Relaxed crystal structures

Ba4ZrRu3O12 (R-3m), relaxed in r2SCAN:
{"group": "R-3m", "cell": {"a": 5.809, "c": 28.891}, "sites": [["Ba", "6c", 0, 0, 0.129], ["Ba", "6c", 0, 0, 0.2865], ["Zr", "3a", 0, 0, 0], ["Ru", "3b", 0, 0, 0.5], ["Ru", "6c", 0, 0, 0.4127], ["O", "18h", 0.1553, 0.8447, 0.4556], ["O", "18h", 0.1633, 0.8367, 0.6256]]}

LiBa3Os2O9 (P63/mmc), relaxed in r2SCAN:
{"group": "P6_3/mmc", "cell": {"a": 5.82, "c": 14.042}, "sites": [["Li", "2a", 0, 0, 0], ["Ba", "2b", 0, 0, 0.25], ["Ba", "4f", "1/3", "2/3", 0.0867], ["Os", "4f", "1/3", "2/3", 0.6604], ["O", "6h", 0.5075, 0.015, 0.25], ["O", "12k", 0.1768, 0.3536, 0.588]]}

BaCuSi2O6 (I4/mmm), relaxed in r2SCAN:
{"group": "I4/mmm", "cell": {"a": 7.117, "c": 10.972}, "sites": [["Ba", "4d", 0, 0.5, 0.25], ["Cu", "4e", 0, 0, 0.3762], ["Si", "8h", 0.2264, 0.2264, 0], ["O", "8i", 0.265, 0, 0], ["O", "16m", 0.1916, 0.1916, 0.3743]]}

BaFeO3 (P63/mmc), relaxed in r2SCAN:
{"group": "P6_3/mmc", "cell": {"a": 5.626, "c": 13.661}, "sites": [["Ba", "2b", 0, 0, 0.25], ["Ba", "4f", "1/3", "2/3", 0.0903], ["Fe", "2a", 0, 0, 0], ["Fe", "4f", "1/3", "2/3", 0.6561], ["O", "6h", 0.5218, 0.0436, 0.25], ["O", "12k", 0.1724, 0.3448, 0.5834]]}

Ba3InRu2O9 (P63/mmc), relaxed in r2SCAN:
{"group": "P6_3/mmc", "cell": {"a": 5.855, "c": 14.258}, "sites": [["Ba", "2b", 0, 0, 0.25], ["Ba", "4f", "1/3", "2/3", 0.0926], ["In", "2a", 0, 0, 0], ["Ru", "4f", "1/3", "2/3", 0.6603], ["O", "6h", 0.5117, 0.0234, 0.25], ["O", "12k", 0.1721, 0.3442, 0.5865]]}
